Relaxed surfaces of HfZrCN (R3m)

Miller indices refer to the conventional cell with roughly a = 3.3 Å, c = 16.1 Å. A slab's termination, or an adsorbate's site, needn't be the most stable one. Unless it was free, the lattice is the bulk crystal's, which may come from another functional.

A (10-14) slab with O added as an adsorbate (C8Hf8N8OZr8), relaxed in RPBE with the first 16 atoms held:
33
Lattice="6.5795 0 0 0 6.5855 0 0 0 22.008" pbc="T T F"
N 0 3.318 6.263
N 3.29 3.318 6.263
C 0 6.542 6.26
C 3.29 6.542 6.26
Zr 1.645 1.622 6.368
Zr 4.935 1.622 6.368
Hf 1.645 4.934 6.408
Hf 4.935 4.934 6.408
Hf 0 0.003 8.58
Hf 3.29 0.003 8.58
C 1.645 1.616 8.604
C 4.935 1.616 8.604
Zr 0 3.262 8.603
Zr 3.29 3.262 8.603
N 1.645 4.946 8.577
N 4.935 4.946 8.577
Hf 4.935 1.64 10.864
Hf 1.645 1.651 10.889
Zr 1.645 4.921 10.9
Zr 4.935 4.901 10.88
N 3.296 -0.001 10.975
N 6.573 0 10.975
C 0.002 3.259 10.963
C 3.288 3.259 10.962
Hf 3.312 3.223 13.112
Hf 6.557 3.223 13.112
N 4.935 1.585 13.241
N 1.645 1.682 13.158
Zr 3.295 6.54 13.192
Zr 6.574 6.54 13.192
C 1.645 4.83 13.343
C 4.935 4.896 13.286
O 1.645 5.79 14.443

A (10-14) slab with O added as an adsorbate (C8Hf8N8OZr8), relaxed in RPBE with the first 16 atoms held:
33
Lattice="6.5795 0 0 0 6.5855 0 0 0 22.008" pbc="T T F"
C 1.645 4.925 6.234
C 4.935 4.925 6.234
N 1.645 1.644 6.278
N 4.935 1.644 6.278
Hf 0 3.283 6.378
Hf 3.29 3.283 6.378
Zr 0 6.555 6.39
Zr 3.29 6.555 6.39
N 0 0.004 8.604
N 3.29 0.004 8.604
Hf 1.645 1.646 8.601
Hf 4.935 1.646 8.601
C 0 3.259 8.577
C 3.29 3.259 8.577
Zr 1.645 4.906 8.577
Zr 4.935 4.906 8.577
Zr 3.29 3.247 10.849
Hf 0 0.044 10.905
Hf 3.29 0.024 10.881
C 1.651 1.608 10.943
C 4.929 1.608 10.943
Zr 0 3.246 10.878
N 1.635 4.949 10.991
N 4.944 4.949 10.991
Hf 1.671 4.876 13.086
Hf 4.909 4.876 13.086
Zr 1.653 1.612 13.202
Zr 4.927 1.612 13.204
N 0 3.367 13.174
N 3.29 3.264 13.262
C 0 6.471 13.323
C 3.29 6.524 13.259
O 0.001 0.837 14.434

A (10-14) slab with O added as an adsorbate (C8Hf8N8OZr8), relaxed in RPBE with the first 16 atoms held:
33
Lattice="6.5795 0 0 0 6.5855 0 0 0 22.008" pbc="T T F"
C 1.645 4.925 6.234
C 4.935 4.925 6.234
N 1.645 1.644 6.278
N 4.935 1.644 6.278
Hf 0 3.283 6.378
Hf 3.29 3.283 6.378
Zr 0 6.555 6.39
Zr 3.29 6.555 6.39
N 0 0.004 8.604
N 3.29 0.004 8.604
Hf 1.645 1.646 8.601
Hf 4.935 1.646 8.601
C 0 3.259 8.577
C 3.29 3.259 8.577
Zr 1.645 4.906 8.577
Zr 4.935 4.906 8.577
Hf 3.29 0.008 10.885
C 1.642 1.61 10.936
C 4.937 1.61 10.936
Zr 0 3.263 10.876
Zr 3.29 3.274 10.859
Hf 0 6.576 10.915
N 1.651 4.956 11
N 4.929 4.955 11
Zr 1.668 1.687 13.116
Zr 4.911 1.687 13.116
N 0 3.27 13.162
Hf 1.653 4.948 13.175
Hf 4.927 4.948 13.175
C 0 0.045 13.273
N 3.29 3.378 13.261
C 3.29 6.572 13.266
O 0 5.714 14.431

A (10-14) slab with O added as an adsorbate (C8Hf8N8OZr8), relaxed in RPBE with the first 16 atoms held:
33
Lattice="6.5795 0 0 0 6.5855 0 0 0 22.008" pbc="T T F"
N 0 3.318 6.263
N 3.29 3.318 6.263
C 0 6.542 6.26
C 3.29 6.542 6.26
Zr 1.645 1.622 6.368
Zr 4.935 1.622 6.368
Hf 1.645 4.934 6.408
Hf 4.935 4.934 6.408
Hf 0 0.003 8.58
Hf 3.29 0.003 8.58
C 1.645 1.616 8.604
C 4.935 1.616 8.604
Zr 0 3.262 8.603
Zr 3.29 3.262 8.603
N 1.645 4.946 8.577
N 4.935 4.946 8.577
N 0 6.583 10.823
Hf 1.619 1.622 10.92
Hf 4.96 1.622 10.92
Zr 1.617 4.926 10.939
Zr 4.962 4.926 10.939
C 0 3.261 10.981
C 3.29 3.258 10.951
N 3.29 6.577 10.989
N 1.667 1.668 13.19
N 4.913 1.668 13.19
Hf 0 3.279 13.177
Hf 3.29 3.259 13.158
C 1.679 4.891 13.248
C 4.901 4.891 13.248
Zr 3.29 6.513 13.179
Zr 0 0.014 13.775
O 0 0.203 15.548
